Relaxed structures from a DFT study of ZnMe2 adsorbed on bare NiSi(010), in the setting Pnma, whose b is the shortest axis

They can include metastable forms and reference structures, such as a clean host or a free molecule. Learned potentials proposed many of the starting structures, and made any amorphous part.

A slab (C2H6Ni40Si40Zn), relaxed in r2SCAN+rVV10 with the first 32 atoms held:
89
Lattice="10.1792 0 0 0 11.0949 0 0 0 28" pbc="T T F"
Si 4.181 0.468 5
Si 9.271 0.468 5
Si 1.636 2.305 5
Si 6.726 2.305 5
Ni 5.048 3.819 5
Ni 10.138 3.819 5
Ni 2.503 4.502 5
Ni 7.593 4.502 5
Si 4.181 6.016 5
Si 9.271 6.016 5
Si 1.636 7.853 5
Si 6.726 7.853 5
Ni 5.048 9.367 5
Ni 10.138 9.367 5
Ni 2.503 10.049 5
Ni 7.593 10.049 5
Ni 2.586 1.046 6.674
Ni 7.676 1.046 6.674
Ni 0.041 1.728 6.674
Ni 5.131 1.728 6.674
Si 3.453 3.242 6.674
Si 8.543 3.242 6.674
Si 0.908 5.079 6.674
Si 5.998 5.079 6.674
Ni 2.586 6.593 6.674
Ni 7.676 6.593 6.674
Ni 0.041 7.276 6.674
Ni 5.131 7.276 6.674
Si 3.453 8.79 6.674
Si 8.543 8.79 6.674
Si 0.908 10.627 6.674
Si 5.998 10.627 6.674
Si 4.176 5.853 8.199
Si 9.269 5.865 8.204
Si 1.634 8.006 8.207
Si 6.733 8.014 8.199
Ni 5.019 9.457 8.348
Ni 10.107 9.462 8.35
Si 4.168 0.555 8.41
Si 9.262 0.574 8.441
Si 1.61 2.207 8.415
Si 6.71 2.208 8.42
Ni 5.025 3.725 8.388
Ni 10.116 3.731 8.378
Ni 2.47 4.395 8.385
Ni 7.562 4.41 8.351
Ni 2.482 10.137 8.372
Ni 7.576 10.144 8.37
Ni 5.14 7.263 9.628
Ni 2.59 6.611 9.661
Ni 7.678 6.618 9.652
Ni 0.037 7.267 9.661
Si 0.872 5.163 9.916
Si 5.982 5.161 9.914
Si 3.433 8.713 9.912
Si 8.518 8.728 9.924
Ni 2.544 1.066 10.19
Ni 7.623 1.097 10.24
Ni 5.08 1.665 10.228
Si 3.416 3.246 10.183
Si 8.569 3.301 10.169
Si 6.035 10.537 10.164
Si 0.92 10.556 10.167
Ni 0.01 1.683 10.277
Ni 2.48 4.91 11.497
Ni 7.559 4.918 11.517
Si 4.255 6.423 11.545
Ni 5.013 8.902 11.536
Ni 10.09 8.955 11.54
Si 6.654 2.747 11.635
Ni 4.947 4.156 11.582
Ni 10.073 4.163 11.59
Si 9.36 6.394 11.611
Si 1.705 7.467 11.609
Si 6.855 7.481 11.611
Ni 2.421 9.68 11.595
Ni 7.525 9.709 11.616
Si 4.131 11.085 11.599
Si 9.219 0.055 11.658
Si 1.587 2.652 11.803
C 1.916 1.972 13.537
H 1.531 0.952 13.622
Zn 3.616 4.878 13.605
H 2.986 1.953 13.762
H 1.419 2.599 14.282
C 3.722 4.671 15.524
H 4.193 3.717 15.769
H 2.722 4.693 15.961
H 4.316 5.479 15.954

A slab (C2H6Ni40Si40Zn), relaxed in r2SCAN+rVV10 with the first 32 atoms held:
89
Lattice="10.1792 0 0 0 11.0949 0 0 0 28" pbc="T T F"
Si 4.181 0.468 5
Si 9.271 0.468 5
Si 1.636 2.305 5
Si 6.726 2.305 5
Ni 5.048 3.819 5
Ni 10.138 3.819 5
Ni 2.503 4.502 5
Ni 7.593 4.502 5
Si 4.181 6.016 5
Si 9.271 6.016 5
Si 1.636 7.853 5
Si 6.726 7.853 5
Ni 5.048 9.367 5
Ni 10.138 9.367 5
Ni 2.503 10.049 5
Ni 7.593 10.049 5
Ni 2.586 1.046 6.674
Ni 7.676 1.046 6.674
Ni 0.041 1.728 6.674
Ni 5.131 1.728 6.674
Si 3.453 3.242 6.674
Si 8.543 3.242 6.674
Si 0.908 5.079 6.674
Si 5.998 5.079 6.674
Ni 2.586 6.593 6.674
Ni 7.676 6.593 6.674
Ni 0.041 7.276 6.674
Ni 5.131 7.276 6.674
Si 3.453 8.79 6.674
Si 8.543 8.79 6.674
Si 0.908 10.627 6.674
Si 5.998 10.627 6.674
Si 4.168 5.852 8.202
Si 9.273 5.855 8.203
Si 1.638 8.009 8.198
Si 6.728 8.013 8.201
Ni 10.107 9.453 8.338
Si 4.165 0.564 8.416
Si 9.256 0.555 8.405
Si 1.615 2.202 8.416
Si 6.726 2.212 8.422
Ni 5.035 3.725 8.368
Ni 10.116 3.727 8.352
Ni 2.458 4.395 8.39
Ni 7.571 4.403 8.379
Ni 5.019 9.463 8.357
Ni 2.485 10.14 8.375
Ni 7.572 10.14 8.373
Ni 2.562 6.605 9.646
Ni 7.676 6.617 9.645
Ni 0.044 7.258 9.641
Ni 5.129 7.257 9.637
Si 5.97 5.164 9.915
Si 3.428 8.706 9.913
Si 8.531 8.724 9.921
Si 0.817 5.13 9.978
Ni 2.527 1.097 10.247
Ni 7.651 1.104 10.24
Ni -0.001 1.645 10.213
Ni 5.092 1.674 10.227
Si 3.51 3.312 10.171
Si 8.681 3.37 10.224
Si 0.927 10.527 10.163
Si 6.04 10.553 10.175
Si 1.545 2.813 11.531
Ni 2.483 4.946 11.521
Ni 7.556 4.939 11.512
Ni 5.007 8.933 11.523
Ni 10.106 8.912 11.548
Si 4.136 0.025 11.622
Si 9.227 0.006 11.646
Si 6.684 2.759 11.569
Ni 4.984 4.184 11.615
Si 4.3 6.411 11.609
Si 9.312 6.473 11.572
Si 1.762 7.478 11.604
Si 6.804 7.463 11.604
Ni 2.434 9.696 11.6
Ni 7.521 9.678 11.615
Ni 10.081 4.272 11.912
H 9.082 2.727 13.532
Zn 1.05 5.549 13.556
C 9.594 3.661 13.79
H 8.873 4.315 14.283
H 0.199 3.404 14.509
C 1.512 6.197 15.327
H 1.989 7.176 15.271
H 2.204 5.499 15.803
H 0.614 6.272 15.943

A slab (C2H6Ni40Si40Zn), relaxed in r2SCAN+rVV10 with the first 32 atoms held:
89
Lattice="10.1792 0 0 0 11.0949 0 0 0 28" pbc="T T F"
Si 4.181 0.468 5
Si 9.271 0.468 5
Si 1.636 2.305 5
Si 6.726 2.305 5
Ni 5.048 3.819 5
Ni 10.138 3.819 5
Ni 2.503 4.502 5
Ni 7.593 4.502 5
Si 4.181 6.016 5
Si 9.271 6.016 5
Si 1.636 7.853 5
Si 6.726 7.853 5
Ni 5.048 9.367 5
Ni 10.138 9.367 5
Ni 2.503 10.049 5
Ni 7.593 10.049 5
Ni 2.586 1.046 6.674
Ni 7.676 1.046 6.674
Ni 0.041 1.728 6.674
Ni 5.131 1.728 6.674
Si 3.453 3.242 6.674
Si 8.543 3.242 6.674
Si 0.908 5.079 6.674
Si 5.998 5.079 6.674
Ni 2.586 6.593 6.674
Ni 7.676 6.593 6.674
Ni 0.041 7.276 6.674
Ni 5.131 7.276 6.674
Si 3.453 8.79 6.674
Si 8.543 8.79 6.674
Si 0.908 10.627 6.674
Si 5.998 10.627 6.674
Si 4.182 5.834 8.191
Si 9.264 5.847 8.19
Si 1.626 8.034 8.181
Si 6.73 8.027 8.195
Ni 10.097 9.474 8.341
Si 4.167 0.568 8.42
Si 9.26 0.587 8.444
Si 1.613 2.202 8.416
Si 6.713 2.197 8.434
Ni 5.025 3.713 8.394
Ni 10.115 3.719 8.378
Ni 2.466 4.386 8.372
Ni 7.559 4.401 8.354
Ni 5.014 9.47 8.36
Ni 2.477 10.15 8.392
Ni 7.575 10.153 8.361
Ni 2.584 6.617 9.58
Ni 7.677 6.624 9.631
Ni 0.028 7.264 9.607
Ni 5.13 7.261 9.613
Si 0.884 5.173 9.896
Si 5.98 5.168 9.906
Si 3.42 8.698 9.911
Si 8.52 8.745 9.92
Ni 2.53 1.073 10.207
Ni 5.069 1.674 10.249
Si 3.404 3.282 10.209
Si 8.585 3.3 10.169
Si 6.065 10.545 10.18
Si 0.87 10.573 10.165
Ni 7.643 1.093 10.255
Ni 0.023 1.682 10.296
Ni 7.573 4.934 11.498
Ni 2.445 4.984 11.496
Ni 5.014 8.919 11.504
Ni 10.119 8.9 11.523
Si 6.667 2.758 11.605
Ni 4.96 4.171 11.559
Ni 10.075 4.199 11.577
Si 4.272 6.406 11.568
Si 9.368 6.428 11.588
Si 1.721 7.418 11.562
Si 6.826 7.468 11.59
Ni 2.386 9.67 11.598
Ni 7.549 9.697 11.629
Si 4.104 11.067 11.567
Si 9.233 0.103 11.797
Si 1.593 2.699 11.801
Zn 0.471 10.171 13.523
C 2.074 2.228 13.565
H 3.139 2.425 13.714
H 1.884 1.179 13.799
H 1.511 2.848 14.268
H 2.384 10.05 15.183
C 1.297 10.043 15.275
H 0.992 9.102 15.736
H 0.986 10.872 15.913

A slab (C2H6Ni40Si40Zn), relaxed in r2SCAN+rVV10 with the first 32 atoms held:
89
Lattice="10.1792 0 0 0 11.0949 0 0 0 28" pbc="T T F"
Si 4.181 0.468 5
Si 9.271 0.468 5
Si 1.636 2.305 5
Si 6.726 2.305 5
Ni 5.048 3.819 5
Ni 10.138 3.819 5
Ni 2.503 4.502 5
Ni 7.593 4.502 5
Si 4.181 6.016 5
Si 9.271 6.016 5
Si 1.636 7.853 5
Si 6.726 7.853 5
Ni 5.048 9.367 5
Ni 10.138 9.367 5
Ni 2.503 10.049 5
Ni 7.593 10.049 5
Ni 2.586 1.046 6.674
Ni 7.676 1.046 6.674
Ni 0.041 1.728 6.674
Ni 5.131 1.728 6.674
Si 3.453 3.242 6.674
Si 8.543 3.242 6.674
Si 0.908 5.079 6.674
Si 5.998 5.079 6.674
Ni 2.586 6.593 6.674
Ni 7.676 6.593 6.674
Ni 0.041 7.276 6.674
Ni 5.131 7.276 6.674
Si 3.453 8.79 6.674
Si 8.543 8.79 6.674
Si 0.908 10.627 6.674
Si 5.998 10.627 6.674
Si 4.183 5.832 8.181
Si 9.262 5.83 8.177
Si 1.622 8.046 8.187
Si 6.731 8.032 8.185
Ni 5.04 3.718 8.337
Ni 5.016 9.458 8.336
Si 4.179 0.554 8.419
Si 9.237 0.573 8.417
Si 1.63 2.201 8.424
Si 6.726 2.186 8.445
Ni 10.114 3.716 8.39
Ni 2.473 4.391 8.379
Ni 7.554 4.387 8.358
Ni 10.085 9.492 8.39
Ni 7.572 10.145 8.364
Ni 2.478 10.158 8.38
Ni 2.589 6.627 9.591
Ni 7.667 6.611 9.59
Ni 5.134 7.243 9.591
Ni 0.005 7.274 9.575
Si 5.974 5.136 9.907
Si 0.87 5.203 9.886
Si 3.449 8.722 9.896
Si 8.461 8.744 9.978
Ni 2.566 1.084 10.24
Ni 5.142 1.653 10.18
Ni 10.167 1.697 10.192
Si 3.592 3.302 10.179
Si 8.482 3.283 10.198
Si 6.07 10.489 10.179
Si 0.898 10.594 10.199
Ni 7.658 1.084 10.289
Ni 2.49 4.945 11.441
Si 1.595 2.806 11.48
Ni 10.044 4.186 11.536
Ni 7.545 4.976 11.534
Si 6.791 7.403 11.539
Si 1.746 7.493 11.548
Ni 5.005 8.891 11.511
Ni 10.117 8.915 11.481
Ni 4.994 4.253 11.649
Si 9.367 6.431 11.554
Si 4.244 6.471 11.581
Ni 2.454 9.723 11.563
Si 4.163 0.075 11.709
Si 9.282 0.058 11.814
Ni 7.526 9.649 11.807
Si 6.68 2.764 11.853
Zn 6.468 0.57 12.721
C 9.842 0.702 13.504
H 0.744 0.857 13.481
H 9.362 1.65 13.76
H 7.72 9.3 13.827
C 7.005 10.131 13.968
H 6.071 9.705 14.329
H 9.626 11.061 14.28
H 7.457 10.76 14.739

A slab (C2H6Ni40Si40Zn), relaxed in r2SCAN+rVV10 with the first 32 atoms held:
89
Lattice="10.1792 0 0 0 11.0949 0 0 0 28" pbc="T T F"
Si 4.181 0.468 5
Si 9.271 0.468 5
Si 1.636 2.305 5
Si 6.726 2.305 5
Ni 5.048 3.819 5
Ni 10.138 3.819 5
Ni 2.503 4.502 5
Ni 7.593 4.502 5
Si 4.181 6.016 5
Si 9.271 6.016 5
Si 1.636 7.853 5
Si 6.726 7.853 5
Ni 5.048 9.367 5
Ni 10.138 9.367 5
Ni 2.503 10.049 5
Ni 7.593 10.049 5
Ni 2.586 1.046 6.674
Ni 7.676 1.046 6.674
Ni 0.041 1.728 6.674
Ni 5.131 1.728 6.674
Si 3.453 3.242 6.674
Si 8.543 3.242 6.674
Si 0.908 5.079 6.674
Si 5.998 5.079 6.674
Ni 2.586 6.593 6.674
Ni 7.676 6.593 6.674
Ni 0.041 7.276 6.674
Ni 5.131 7.276 6.674
Si 3.453 8.79 6.674
Si 8.543 8.79 6.674
Si 0.908 10.627 6.674
Si 5.998 10.627 6.674
Si 4.189 5.855 8.198
Si 9.269 5.863 8.207
Si 1.631 8.016 8.199
Si 6.724 8.003 8.204
Ni 2.474 4.411 8.348
Ni 7.562 4.407 8.35
Si 4.166 0.566 8.42
Si 9.245 0.567 8.415
Si 1.623 2.218 8.41
Si 6.717 2.199 8.44
Ni 5.032 3.725 8.37
Ni 10.116 3.732 8.373
Ni 5.017 9.459 8.35
Ni 10.105 9.474 8.385
Ni 2.48 10.144 8.388
Ni 7.571 10.138 8.378
Ni 2.595 6.606 9.627
Ni 7.671 6.602 9.661
Ni 0.045 7.258 9.661
Ni 5.133 7.25 9.652
Si 5.973 5.141 9.924
Si 0.888 5.156 9.912
Si 3.437 8.708 9.914
Si 8.507 8.706 9.916
Ni 2.535 1.109 10.228
Ni -0.001 1.709 10.19
Ni 5.078 1.677 10.24
Si 3.491 3.332 10.164
Si 8.554 3.312 10.167
Si 0.871 10.623 10.183
Si 6.023 10.567 10.17
Ni 7.644 1.091 10.277
Ni 7.545 4.913 11.54
Ni 2.468 4.968 11.536
Si 1.711 7.447 11.543
Ni 5.014 8.95 11.518
Ni 10.115 8.958 11.497
Si 4.109 0.026 11.637
Si 1.586 2.785 11.598
Ni 4.98 4.161 11.617
Ni 10.055 4.189 11.594
Si 4.31 6.389 11.611
Si 9.338 6.402 11.608
Si 6.815 7.475 11.611
Ni 2.403 9.712 11.583
Ni 7.528 9.706 11.59
Si 6.674 2.719 11.659
Si 9.221 0.122 11.803
C 9.556 0.803 13.535
H 9.164 1.819 13.624
Zn 1.075 8.983 13.605
H 0.449 0.83 13.751
H 9.071 0.171 14.284
C 1.167 9.173 15.527
H 1.512 10.176 15.786
H 1.865 8.443 15.94
H 0.182 9.012 15.969

A slab (C2H6Ni40Si40Zn), relaxed in r2SCAN+rVV10 with the first 32 atoms held:
89
Lattice="10.1792 0 0 0 11.0949 0 0 0 28" pbc="T T F"
Si 4.181 0.468 5
Si 9.271 0.468 5
Si 1.636 2.305 5
Si 6.726 2.305 5
Ni 5.048 3.819 5
Ni 10.138 3.819 5
Ni 2.503 4.502 5
Ni 7.593 4.502 5
Si 4.181 6.016 5
Si 9.271 6.016 5
Si 1.636 7.853 5
Si 6.726 7.853 5
Ni 5.048 9.367 5
Ni 10.138 9.367 5
Ni 2.503 10.049 5
Ni 7.593 10.049 5
Ni 2.586 1.046 6.674
Ni 7.676 1.046 6.674
Ni 0.041 1.728 6.674
Ni 5.131 1.728 6.674
Si 3.453 3.242 6.674
Si 8.543 3.242 6.674
Si 0.908 5.079 6.674
Si 5.998 5.079 6.674
Ni 2.586 6.593 6.674
Ni 7.676 6.593 6.674
Ni 0.041 7.276 6.674
Ni 5.131 7.276 6.674
Si 3.453 8.79 6.674
Si 8.543 8.79 6.674
Si 0.908 10.627 6.674
Si 5.998 10.627 6.674
Si 4.183 5.861 8.199
Si 9.273 5.857 8.202
Si 1.639 8.013 8.203
Si 6.712 8.016 8.203
Ni 2.473 4.417 8.337
Si 4.16 0.572 8.416
Si 9.271 0.561 8.422
Si 1.621 2.22 8.405
Si 6.71 2.211 8.416
Ni 5.03 3.73 8.375
Ni 10.117 3.729 8.373
Ni 7.564 4.407 8.357
Ni 5.004 9.473 8.389
Ni 10.116 9.466 8.379
Ni 2.482 10.142 8.351
Ni 7.579 10.143 8.369
Ni 2.59 6.611 9.644
Ni 7.674 6.612 9.638
Ni 0.042 7.252 9.647
Ni 5.108 7.265 9.648
Si 0.897 5.145 9.922
Si 5.973 5.163 9.914
Si 8.515 8.705 9.916
Si 3.363 8.74 9.977
Ni 2.545 1.129 10.212
Ni 7.635 1.1 10.227
Ni 0.016 1.67 10.239
Ni 5.072 1.676 10.248
Si 3.472 3.341 10.161
Si 8.584 3.315 10.174
Si 1.045 10.5 10.222
Si 6.053 10.556 10.17
Ni 7.551 4.934 11.524
Ni 2.472 4.955 11.548
Ni 5.027 8.924 11.524
Ni 10.101 8.932 11.513
Si 4.091 11.058 11.535
Si 9.228 0.017 11.57
Si 6.681 2.748 11.623
Si 1.593 2.766 11.645
Ni 4.979 4.171 11.6
Ni 10.066 4.188 11.614
Si 4.306 6.389 11.605
Si 9.349 6.404 11.604
Si 1.679 7.401 11.572
Si 6.846 7.46 11.609
Ni 7.529 9.687 11.614
Ni 2.446 9.603 11.91
H 1.44 0.073 13.521
Zn 3.59 8.301 13.547
C 1.95 10.232 13.776
H 1.228 9.577 14.268
H 2.738 10.481 14.493
H 4.609 6.773 15.307
C 4.001 7.678 15.34
H 3.075 7.464 15.879
H 4.549 8.451 15.883

A slab (C2H6Ni40Si40Zn), relaxed in r2SCAN+rVV10 with the first 32 atoms held:
89
Lattice="10.1792 0 0 0 11.0949 0 0 0 28" pbc="T T F"
Si 4.181 0.468 5
Si 9.271 0.468 5
Si 1.636 2.305 5
Si 6.726 2.305 5
Ni 5.048 3.819 5
Ni 10.138 3.819 5
Ni 2.503 4.502 5
Ni 7.593 4.502 5
Si 4.181 6.016 5
Si 9.271 6.016 5
Si 1.636 7.853 5
Si 6.726 7.853 5
Ni 5.048 9.367 5
Ni 10.138 9.367 5
Ni 2.503 10.049 5
Ni 7.593 10.049 5
Ni 2.586 1.046 6.674
Ni 7.676 1.046 6.674
Ni 0.041 1.728 6.674
Ni 5.131 1.728 6.674
Si 3.453 3.242 6.674
Si 8.543 3.242 6.674
Si 0.908 5.079 6.674
Si 5.998 5.079 6.674
Ni 2.586 6.593 6.674
Ni 7.676 6.593 6.674
Ni 0.041 7.276 6.674
Ni 5.131 7.276 6.674
Si 3.453 8.79 6.674
Si 8.543 8.79 6.674
Si 0.908 10.627 6.674
Si 5.998 10.627 6.674
Si 4.182 5.832 8.181
Si 9.261 5.83 8.177
Si 1.622 8.046 8.187
Si 6.73 8.032 8.185
Ni 5.04 3.718 8.337
Ni 5.016 9.458 8.336
Si 4.179 0.555 8.419
Si 9.237 0.573 8.417
Si 1.63 2.201 8.425
Si 6.727 2.186 8.445
Ni 10.114 3.716 8.39
Ni 2.473 4.391 8.379
Ni 7.554 4.387 8.358
Ni 10.085 9.492 8.39
Ni 7.572 10.145 8.364
Ni 2.478 10.158 8.379
Ni 2.589 6.627 9.591
Ni 7.667 6.611 9.59
Ni 5.134 7.243 9.591
Ni 0.005 7.273 9.575
Si 5.974 5.136 9.907
Si 0.87 5.203 9.886
Si 3.449 8.722 9.896
Si 8.462 8.744 9.978
Ni 2.567 1.085 10.24
Ni 5.142 1.654 10.18
Ni 10.167 1.697 10.191
Si 3.592 3.302 10.179
Si 8.482 3.283 10.198
Si 6.07 10.49 10.178
Si 0.898 10.594 10.198
Ni 7.658 1.084 10.289
Ni 2.49 4.945 11.441
Si 1.595 2.806 11.481
Ni 10.044 4.186 11.536
Ni 7.545 4.977 11.533
Si 6.791 7.403 11.539
Si 1.746 7.493 11.549
Ni 5.005 8.891 11.51
Ni 10.118 8.915 11.481
Ni 4.994 4.253 11.649
Si 9.367 6.431 11.553
Si 4.244 6.472 11.581
Ni 2.454 9.723 11.563
Si 4.162 0.076 11.709
Si 9.283 0.058 11.813
Ni 7.527 9.65 11.807
Si 6.679 2.764 11.853
Zn 6.467 0.57 12.723
C 9.841 0.702 13.503
H 0.745 0.852 13.483
H 9.365 1.652 13.757
H 7.724 9.299 13.825
C 7.005 10.127 13.965
H 6.072 9.696 14.323
H 9.618 11.062 14.279
H 7.452 10.756 14.74

A slab (C2H6Ni40Si40Zn), relaxed in r2SCAN+rVV10 with the first 32 atoms held:
89
Lattice="10.1792 0 0 0 11.0949 0 0 0 28" pbc="T T F"
Si 4.181 0.468 5
Si 9.271 0.468 5
Si 1.636 2.305 5
Si 6.726 2.305 5
Ni 5.048 3.819 5
Ni 10.138 3.819 5
Ni 2.503 4.502 5
Ni 7.593 4.502 5
Si 4.181 6.016 5
Si 9.271 6.016 5
Si 1.636 7.853 5
Si 6.726 7.853 5
Ni 5.048 9.367 5
Ni 10.138 9.367 5
Ni 2.503 10.049 5
Ni 7.593 10.049 5
Ni 2.586 1.046 6.674
Ni 7.676 1.046 6.674
Ni 0.041 1.728 6.674
Ni 5.131 1.728 6.674
Si 3.453 3.242 6.674
Si 8.543 3.242 6.674
Si 0.908 5.079 6.674
Si 5.998 5.079 6.674
Ni 2.586 6.593 6.674
Ni 7.676 6.593 6.674
Ni 0.041 7.276 6.674
Ni 5.131 7.276 6.674
Si 3.453 8.79 6.674
Si 8.543 8.79 6.674
Si 0.908 10.627 6.674
Si 5.998 10.627 6.674
Si 4.182 5.834 8.191
Si 9.264 5.847 8.19
Si 1.626 8.034 8.181
Si 6.73 8.027 8.195
Ni 10.097 9.474 8.341
Si 4.167 0.568 8.42
Si 9.26 0.587 8.444
Si 1.613 2.202 8.416
Si 6.713 2.197 8.434
Ni 5.024 3.713 8.394
Ni 10.115 3.719 8.378
Ni 2.466 4.386 8.372
Ni 7.559 4.401 8.354
Ni 5.014 9.47 8.361
Ni 2.477 10.15 8.392
Ni 7.575 10.153 8.361
Ni 2.584 6.617 9.58
Ni 7.677 6.624 9.631
Ni 0.028 7.264 9.606
Ni 5.13 7.261 9.613
Si 0.884 5.173 9.896
Si 5.98 5.168 9.906
Si 3.42 8.698 9.911
Si 8.52 8.745 9.92
Ni 2.53 1.073 10.207
Ni 5.069 1.675 10.249
Si 3.404 3.283 10.209
Si 8.585 3.301 10.169
Si 6.066 10.545 10.18
Si 0.87 10.573 10.165
Ni 7.643 1.093 10.255
Ni 0.023 1.683 10.295
Ni 7.573 4.934 11.498
Ni 2.444 4.984 11.496
Ni 5.014 8.919 11.504
Ni 10.119 8.9 11.523
Si 6.667 2.758 11.605
Ni 4.96 4.171 11.559
Ni 10.075 4.2 11.577
Si 4.272 6.406 11.567
Si 9.368 6.429 11.588
Si 1.721 7.418 11.562
Si 6.827 7.468 11.589
Ni 2.386 9.67 11.598
Ni 7.549 9.697 11.629
Si 4.104 11.067 11.566
Si 9.233 0.104 11.797
Si 1.593 2.699 11.801
Zn 0.469 10.177 13.523
C 2.07 2.228 13.566
H 3.124 2.468 13.73
H 1.922 1.17 13.786
H 1.474 2.816 14.268
H 2.391 10 15.166
C 1.306 10.043 15.269
H 0.965 9.123 15.749
H 1.039 10.895 15.896

A slab (C2H6Ni40Si40Zn), relaxed in r2SCAN+rVV10 with the first 32 atoms held:
89
Lattice="10.1792 0 0 0 11.0949 0 0 0 28" pbc="T T F"
Si 4.181 0.468 5
Si 9.271 0.468 5
Si 1.636 2.305 5
Si 6.726 2.305 5
Ni 5.048 3.819 5
Ni 10.138 3.819 5
Ni 2.503 4.502 5
Ni 7.593 4.502 5
Si 4.181 6.016 5
Si 9.271 6.016 5
Si 1.636 7.853 5
Si 6.726 7.853 5
Ni 5.048 9.367 5
Ni 10.138 9.367 5
Ni 2.503 10.049 5
Ni 7.593 10.049 5
Ni 2.586 1.046 6.674
Ni 7.676 1.046 6.674
Ni 0.041 1.728 6.674
Ni 5.131 1.728 6.674
Si 3.453 3.242 6.674
Si 8.543 3.242 6.674
Si 0.908 5.079 6.674
Si 5.998 5.079 6.674
Ni 2.586 6.593 6.674
Ni 7.676 6.593 6.674
Ni 0.041 7.276 6.674
Ni 5.131 7.276 6.674
Si 3.453 8.79 6.674
Si 8.543 8.79 6.674
Si 0.908 10.627 6.674
Si 5.998 10.627 6.674
Si 4.183 5.856 8.201
Si 9.272 5.86 8.198
Si 1.623 8.017 8.202
Si 6.729 8.014 8.202
Ni 7.562 4.416 8.337
Si 4.181 0.562 8.422
Si 9.249 0.572 8.416
Si 1.62 2.21 8.416
Si 6.711 2.219 8.405
Ni 5.027 3.729 8.373
Ni 10.119 3.729 8.375
Ni 2.474 4.406 8.357
Ni 5.026 9.466 8.38
Ni 10.093 9.474 8.39
Ni 2.49 10.143 8.368
Ni 7.572 10.142 8.351
Ni 2.584 6.612 9.637
Ni 7.679 6.61 9.641
Ni 0.018 7.264 9.646
Ni 5.132 7.252 9.645
Si 5.986 5.145 9.921
Si 0.883 5.163 9.914
Si 3.425 8.705 9.915
Si 8.451 8.739 9.978
Ni 2.547 1.1 10.227
Ni 7.634 1.129 10.213
Ni 5.106 1.67 10.24
Ni 10.162 1.677 10.247
Si 3.495 3.316 10.174
Si 8.562 3.342 10.162
Si 6.137 10.498 10.224
Si 0.965 10.557 10.171
Ni 2.462 4.935 11.523
Ni 7.561 4.957 11.548
Ni 5.012 8.93 11.512
Ni 10.118 8.924 11.521
Si 9.179 11.056 11.532
Si 4.14 0.015 11.569
Si 1.591 2.749 11.622
Si 6.682 2.767 11.646
Ni 4.976 4.19 11.615
Ni 10.069 4.172 11.6
Si 4.259 6.406 11.604
Si 9.396 6.39 11.603
Si 6.767 7.396 11.571
Si 1.756 7.458 11.609
Ni 2.44 9.685 11.614
Ni 7.536 9.595 11.913
H 6.535 0.039 13.536
Zn 8.687 8.317 13.555
C 7.05 10.201 13.793
H 6.331 9.545 14.286
H 7.834 10.46 14.511
H 9.819 6.8 15.251
C 9.146 7.655 15.322
H 8.241 7.352 15.852
H 9.639 8.443 15.896

A slab (C2H6Ni40Si40Zn), relaxed in r2SCAN+rVV10 with the first 32 atoms held:
89
Lattice="10.1792 0 0 0 11.0949 0 0 0 28" pbc="T T F"
Si 4.181 0.468 5
Si 9.271 0.468 5
Si 1.636 2.305 5
Si 6.726 2.305 5
Ni 5.048 3.819 5
Ni 10.138 3.819 5
Ni 2.503 4.502 5
Ni 7.593 4.502 5
Si 4.181 6.016 5
Si 9.271 6.016 5
Si 1.636 7.853 5
Si 6.726 7.853 5
Ni 5.048 9.367 5
Ni 10.138 9.367 5
Ni 2.503 10.049 5
Ni 7.593 10.049 5
Ni 2.586 1.046 6.674
Ni 7.676 1.046 6.674
Ni 0.041 1.728 6.674
Ni 5.131 1.728 6.674
Si 3.453 3.242 6.674
Si 8.543 3.242 6.674
Si 0.908 5.079 6.674
Si 5.998 5.079 6.674
Ni 2.586 6.593 6.674
Ni 7.676 6.593 6.674
Ni 0.041 7.276 6.674
Ni 5.131 7.276 6.674
Si 3.453 8.79 6.674
Si 8.543 8.79 6.674
Si 0.908 10.627 6.674
Si 5.998 10.627 6.674
Si 4.172 5.83 8.177
Si 9.272 5.832 8.182
Si 1.641 8.032 8.185
Si 6.712 8.045 8.187
Ni 10.129 3.718 8.337
Ni 10.105 9.458 8.336
Si 4.148 0.573 8.417
Si 9.269 0.555 8.419
Si 1.637 2.186 8.445
Si 6.72 2.201 8.425
Ni 5.025 3.716 8.39
Ni 2.465 4.387 8.358
Ni 7.563 4.391 8.379
Ni 4.995 9.492 8.39
Ni 2.482 10.144 8.364
Ni 7.568 10.158 8.38
Ni 2.578 6.61 9.589
Ni 7.678 6.627 9.591
Ni 0.044 7.243 9.592
Ni 5.094 7.273 9.575
Si 0.884 5.136 9.907
Si 5.959 5.203 9.886
Si 8.539 8.722 9.896
Si 3.372 8.743 9.978
Ni 7.656 1.084 10.241
Ni 0.053 1.653 10.181
Ni 5.078 1.697 10.191
Si 3.393 3.283 10.198
Si 8.682 3.302 10.18
Si 0.981 10.489 10.178
Si 5.988 10.593 10.199
Ni 2.569 1.084 10.289
Ni 7.58 4.945 11.441
Si 6.684 2.806 11.48
Ni 4.955 4.186 11.536
Ni 2.456 4.977 11.534
Si 1.702 7.403 11.539
Si 6.836 7.492 11.549
Ni 5.028 8.914 11.48
Ni 10.095 8.891 11.511
Ni 10.084 4.253 11.649
Si 4.278 6.431 11.553
Si 9.334 6.471 11.581
Ni 7.544 9.723 11.564
Si 9.253 0.076 11.71
Si 4.192 0.057 11.814
Ni 2.437 9.648 11.807
Si 1.591 2.765 11.854
Zn 1.377 0.57 12.72
C 4.754 0.699 13.502
H 5.836 0.85 13.479
H 4.277 1.648 13.761
H 2.627 9.299 13.824
C 1.916 10.132 13.968
H 0.983 9.71 14.335
H 4.538 11.057 14.278
H 2.374 10.762 14.735
